Relaxed structures: Pnma Ca2GeO4(010) on P42/nmc ZrO2(100)

1 cell of Ca2GeO4(010) on 3 of ZrO2(100), with [001] along [001]; the film is strained by −0.7% and −5.0% in the plane and +2.6% along its normal. The learned potential PET-MAD placed the film on the substrate, for up to three pairs of terminations. DFT then relaxed up to 6 Å on each side of the interface, with the rest of the substrate held and the rest of the film rigid, and the same atoms of each slab alone.

The interface (24 Ca, 12 Ge, 114 O and 33 Zr atoms), relaxed in r2SCAN+rVV10:
183
Lattice="0 5.2012 0 -10.7875 0 0 0 0 53.76" pbc="T T F"
O -8.991 0.977 6.954
O -5.395 0.977 6.954
O -1.799 0.977 6.954
O -8.99 3.428 7.009
O -5.395 3.428 7.009
O -1.799 3.428 7.009
Zr -7.192 2.107 7.293
Zr -3.596 2.107 7.293
Zr 0 2.107 7.293
Zr -8.989 4.759 8.559
Zr -5.393 4.759 8.559
Zr -1.797 4.759 8.559
O -10.786 0.749 8.813
O -7.19 0.749 8.813
O -3.594 0.749 8.813
O -7.193 3.389 8.846
O -3.597 3.389 8.846
O -0.001 3.389 8.846
O -8.992 4.185 10.623
O -5.396 4.185 10.623
O -1.8 4.185 10.623
O -8.989 1.598 10.777
O -5.393 1.598 10.777
O -1.797 1.598 10.777
Zr -10.785 2.546 10.78
Zr -7.189 2.546 10.78
Zr -3.593 2.546 10.78
Zr -8.99 0 12.465
Zr -5.394 0 12.465
Zr -1.798 0 12.465
O -7.192 1.041 12.465
O -3.596 1.041 12.465
O 0 1.041 12.465
O -7.192 3.642 12.465
O -3.596 3.642 12.465
O 0 3.642 12.465
O -8.99 1.559 14.263
O -5.394 1.559 14.263
O -1.798 1.559 14.263
Zr -7.192 2.601 14.263
Zr -3.596 2.601 14.263
Zr 0 2.601 14.263
O -8.99 4.16 14.263
O -5.394 4.16 14.263
O -1.798 4.16 14.263
Zr -8.99 0 16.06
Zr -5.394 0 16.06
Zr -1.798 0 16.06
O -7.192 1.041 16.06
O -3.596 1.041 16.06
O 0 1.041 16.06
O -7.192 3.642 16.06
O -3.596 3.642 16.06
O 0 3.642 16.06
O -8.99 1.559 17.858
O -5.394 1.559 17.858
O -1.798 1.559 17.858
Zr -7.192 2.601 17.858
Zr -3.596 2.601 17.858
Zr 0 2.601 17.858
O -8.99 4.16 17.858
O -5.394 4.16 17.858
O -1.798 4.16 17.858
Zr -8.99 0 19.656
Zr -5.394 0 19.656
Zr -1.798 0 19.656
O -7.192 1.041 19.656
O -3.596 1.041 19.656
O 0 1.041 19.656
O -7.192 3.642 19.656
O -3.596 3.642 19.656
O 0 3.642 19.656
O -8.976 1.561 21.439
O -5.407 1.566 21.428
O -1.804 1.571 21.441
Zr -7.177 2.575 21.386
Zr -3.61 2.576 21.404
Zr -0.011 2.562 21.409
O -1.81 4.176 21.45
O -8.971 4.161 21.477
O -5.389 4.184 21.452
O -7.083 3.503 23.233
O -3.632 3.583 23.217
O -0.039 3.607 23.221
O -10.754 0.987 23.262
O -3.635 0.988 23.313
Zr -9.029 5.033 23.35
O -7.211 0.875 23.396
Zr -5.361 4.986 23.424
Zr -1.827 5.069 23.381
Zr -7.132 2.342 24.905
Zr -0.083 2.446 24.901
O -8.95 3.693 24.896
Zr -3.536 2.451 24.958
O -1.889 3.832 24.954
O -1.779 1.306 25.057
O -5.327 3.743 25.053
O -5.351 1.173 25.307
O -9.111 1.2 25.386
O -7 3.018 26.856
O -0.32 3.332 26.901
Ca -9.011 4.483 26.889
O -3.384 3.151 27.153
Ca -5.323 4.603 27.154
Ge -1.849 3.915 27.705
O -7.34 0.375 28.04
O -1.966 0.416 27.978
Ge -7.359 2.092 28.317
Ca -0.089 1.682 28.543
O -8.926 2.82 28.61
O -1.545 3.164 29.318
Ca -3.317 1.717 29.469
O -6.278 2.723 29.52
Ca -7.884 4.364 29.978
O -4.913 0.135 30.083
O -10.007 0.445 30.16
O -2.456 0.334 31.352
Ca -0.644 4.187 31.429
Ge -4.006 4.671 31.443
O -3.842 2.935 31.479
O -9.287 3.054 31.516
O -7.737 0.605 31.65
Ge -9.354 1.318 31.56
Ca -5.879 1.785 31.611
O -4.75 0.181 32.917
O -10.156 0.549 32.909
Ca -2.927 1.667 33.23
Ca -8.327 4.269 33.233
O -1.107 3.16 33.548
O -6.495 2.791 33.554
O -7.383 0.307 34.969
O -1.956 0.427 34.969
Ca -10.683 1.572 34.972
Ge -7.248 2.041 34.968
O -8.84 2.815 34.971
O -3.449 3.099 34.965
Ge -1.857 3.892 34.967
Ca -5.286 4.362 34.968
O -6.492 2.79 36.38
O -1.111 3.159 36.388
Ca -2.933 1.669 36.703
Ca -8.321 4.269 36.706
O -4.755 0.18 37.023
O -10.155 0.547 37.03
O -2.413 0.24 38.441
O -7.809 0.52 38.444
Ge -9.402 1.296 38.443
Ca -5.968 1.768 38.443
O -3.905 2.913 38.441
O -9.264 3.031 38.441
Ca -0.576 4.177 38.441
Ge -4.006 4.649 38.442
O -4.75 0.181 39.864
O -10.156 0.549 39.857
Ca -2.927 1.667 40.178
Ca -8.327 4.269 40.181
O -6.495 2.791 40.502
O -1.107 3.16 40.496
O -7.348 0.329 41.907
O -2 0.419 41.916
Ca -10.63 1.593 41.925
Ge -7.246 2.064 41.943
O -3.49 3.117 41.866
Ge -1.89 3.886 41.884
Ca -5.324 4.359 41.862
O -8.799 2.904 41.986
O -1.183 3.062 43.269
O -6.39 2.715 43.35
Ca -3.086 1.644 43.552
Ca -8.105 4.383 43.846
O -9.984 0.586 43.869
O -4.938 0.05 44.044
Ca -0.417 4.293 44.995
O -2.415 0.043 45.083
O -9.316 3.159 45.245
Ge -9.532 1.457 45.394
Ca -5.987 1.621 45.425
Ge -4.011 4.544 45.379
O -3.84 2.802 45.5
O -7.962 0.716 45.655
O -0.198 1.163 46.388
O -4.465 0.235 46.809
Ca -2.43 1.418 46.784

The strained slab of Pnma Ca2GeO4(010) alone (24 Ca, 12 Ge and 48 O atoms), relaxed in r2SCAN+rVV10:
84
Lattice="0 5.2012 0 -10.7875 0 0 0 0 33.6" pbc="T T F"
O -6.793 2.836 6.701
Ca -8.825 4.014 6.718
O -0.268 3.763 7.12
O -3.292 3.316 7.843
O -7.417 0.2 8.001
Ge -7.243 1.943 8.135
Ge -1.722 4.057 8.117
Ca -5.266 4.218 8.077
O -1.939 0.558 8.268
O -8.837 2.648 8.426
Ca -0.052 1.69 8.508
O -6.306 2.647 9.464
O -1.272 3.182 9.639
Ca -3.158 1.782 9.657
Ca -8.159 4.25 9.954
O -4.874 0.105 10.161
O -10.063 0.463 10.23
O -2.451 0.308 11.511
O -7.757 0.515 11.643
Ge -9.36 1.284 11.621
O -3.899 2.926 11.599
O -9.243 3.02 11.588
Ca -0.624 4.196 11.583
Ge -4 4.663 11.563
Ca -5.926 1.757 11.654
O -4.748 0.184 13.01
O -10.155 0.552 13.002
Ca -2.925 1.671 13.323
Ca -8.325 4.273 13.326
O -6.494 2.795 13.647
O -1.105 3.163 13.642
O -7.381 0.31 15.062
O -1.955 0.43 15.062
Ca -10.682 1.575 15.065
Ge -7.246 2.044 15.061
O -8.839 2.819 15.064
O -3.448 3.102 15.058
Ge -1.856 3.895 15.06
Ca -5.285 4.365 15.061
O -6.49 2.794 16.474
O -1.11 3.163 16.481
Ca -2.932 1.672 16.796
Ca -8.32 4.273 16.799
O -4.753 0.184 17.116
O -10.153 0.55 17.123
O -2.412 0.244 18.534
O -7.808 0.524 18.537
Ge -9.4 1.3 18.536
Ca -5.966 1.771 18.536
O -3.903 2.917 18.534
O -9.263 3.034 18.534
Ca -0.574 4.18 18.534
Ge -4.005 4.653 18.535
O -10.155 0.552 19.95
O -4.748 0.184 19.958
Ca -2.925 1.671 20.271
Ca -8.325 4.273 20.274
O -6.494 2.795 20.595
O -1.105 3.163 20.589
O -7.346 0.332 22
O -1.999 0.422 22.009
Ca -10.628 1.597 22.018
Ge -7.244 2.068 22.036
O -3.489 3.12 21.959
Ge -1.888 3.89 21.977
Ca -5.323 4.362 21.955
O -8.797 2.907 22.079
O -6.388 2.718 23.443
O -1.181 3.066 23.362
Ca -3.085 1.648 23.645
Ca -8.104 4.386 23.939
O -9.983 0.589 23.962
O -4.937 0.054 24.137
Ca -0.415 4.296 25.088
O -2.414 0.046 25.176
O -9.315 3.163 25.338
Ge -9.531 1.461 25.487
Ca -5.985 1.624 25.518
Ge -4.01 4.547 25.472
O -3.839 2.806 25.593
O -7.961 0.719 25.748
O -0.197 1.166 26.481
O -4.463 0.238 26.902
Ca -2.429 1.421 26.877
